Relaxed structures: LiScSSe

In LiScSSe, every Li atom was replaced by Na or K. Each began in the structure of LiScSSe, and the atoms and the lattice relaxed within its symmetry.

LiScSSe (P3m1), relaxed in PBEsol (Quantum ESPRESSO):
{"group": "P3m1", "cell": {"a": 3.788, "c": 6.583}, "sites": [["Li", "1a", 0, 0, 0.9992], ["S", "1a", 0, 0, 0.6391], ["Sc", "1b", "1/3", "2/3", 0.4456], ["Se", "1c", "2/3", "1/3", 0.1959]]}

LiScSSe (P3m1), relaxed in r2SCAN (GPAW):
{"group": "P3m1", "cell": {"a": 3.835, "c": 6.632}, "sites": [["Li", "1a", 0, 0, 0.999], ["S", "1a", 0, 0, 0.6383], ["Sc", "1b", "1/3", "2/3", 0.4458], ["Se", "1c", "2/3", "1/3", 0.1967]]}

LiScSSe (P3m1), relaxed in mBEEF (VASP):
{"group": "P3m1", "cell": {"a": 3.845, "c": 6.524}, "sites": [["Li", "1a", 0, 0, 0.006], ["S", "1a", 0, 0, 0.6406], ["Sc", "1b", "1/3", "2/3", 0.4434], ["Se", "1c", "2/3", "1/3", 0.1897]]}

LiScSSe (P3m1), relaxed in HSE06 (VASP):
{"group": "P3m1", "cell": {"a": 3.826, "c": 6.614}, "sites": [["Li", "1a", 0, 0, 0.9993], ["S", "1a", 0, 0, 0.6391], ["Sc", "1b", "1/3", "2/3", 0.4457], ["Se", "1c", "2/3", "1/3", 0.1958]]}

LiScSSe (P3m1), relaxed in WC (SIESTA):
{"group": "P3m1", "cell": {"a": 3.8, "c": 6.626}, "sites": [["Li", "1a", 0, 0, 0.998], ["S", "1a", 0, 0, 0.6383], ["Sc", "1b", "1/3", "2/3", 0.4461], ["Se", "1c", "2/3", "1/3", 0.1974]]}

NaScSSe (P3m1), unstable to distortion according to a learned potential, relaxed in r2SCAN (GPAW):
{"group": "P3m1", "cell": {"a": 3.887, "c": 7.303}, "sites": [["Na", "1a", 0, 0, 0.9871], ["S", "1a", 0, 0, 0.62], ["Sc", "1b", "1/3", "2/3", 0.4464], ["Se", "1c", "2/3", "1/3", 0.2263]]}

NaScSSe (P3m1), unstable to distortion according to a learned potential, relaxed in mBEEF (VASP):
{"group": "P3m1", "cell": {"a": 3.9, "c": 7.247}, "sites": [["Na", "1a", 0, 0, 0.9893], ["S", "1a", 0, 0, 0.6217], ["Sc", "1b", "1/3", "2/3", 0.4457], ["Se", "1c", "2/3", "1/3", 0.2231]]}

NaScSSe (P3m1), unstable to distortion according to a learned potential, relaxed in HSE06 (VASP):
{"group": "P3m1", "cell": {"a": 3.885, "c": 7.312}, "sites": [["Na", "1a", 0, 0, 0.9868], ["S", "1a", 0, 0, 0.6198], ["Sc", "1b", "1/3", "2/3", 0.4463], ["Se", "1c", "2/3", "1/3", 0.227]]}

NaScSSe (P3m1), unstable to distortion according to a learned potential, relaxed in WC (SIESTA):
{"group": "P3m1", "cell": {"a": 3.854, "c": 7.328}, "sites": [["Na", "1a", 0, 0, 0.9853], ["S", "1a", 0, 0, 0.6195], ["Sc", "1b", "1/3", "2/3", 0.4469], ["Se", "1c", "2/3", "1/3", 0.2281]]}

KScSSe (P3m1), unstable to distortion according to a learned potential, relaxed in r2SCAN (GPAW):
{"group": "P3m1", "cell": {"a": 3.933, "c": 7.992}, "sites": [["K", "1a", 0, 0, 0.9799], ["S", "1a", 0, 0, 0.6042], ["Sc", "1b", "1/3", "2/3", 0.4466], ["Se", "1c", "2/3", "1/3", 0.2491]]}

KScSSe (P3m1), unstable to distortion according to a learned potential, relaxed in mBEEF (VASP):
{"group": "P3m1", "cell": {"a": 3.964, "c": 8.013}, "sites": [["K", "1a", 0, 0, 0.98], ["S", "1a", 0, 0, 0.6036], ["Sc", "1b", "1/3", "2/3", 0.4465], ["Se", "1c", "2/3", "1/3", 0.2497]]}

KScSSe (P3m1), unstable to distortion according to a learned potential, relaxed in HSE06 (VASP):
{"group": "P3m1", "cell": {"a": 3.938, "c": 8.004}, "sites": [["K", "1a", 0, 0, 0.9801], ["S", "1a", 0, 0, 0.6034], ["Sc", "1b", "1/3", "2/3", 0.4464], ["Se", "1c", "2/3", "1/3", 0.2498]]}

KScSSe (P3m1), unstable to distortion according to a learned potential, relaxed in WC (SIESTA):
{"group": "P3m1", "cell": {"a": 3.904, "c": 7.944}, "sites": [["K", "1a", 0, 0, 0.9806], ["S", "1a", 0, 0, 0.6041], ["Sc", "1b", "1/3", "2/3", 0.4468], ["Se", "1c", "2/3", "1/3", 0.2483]]}
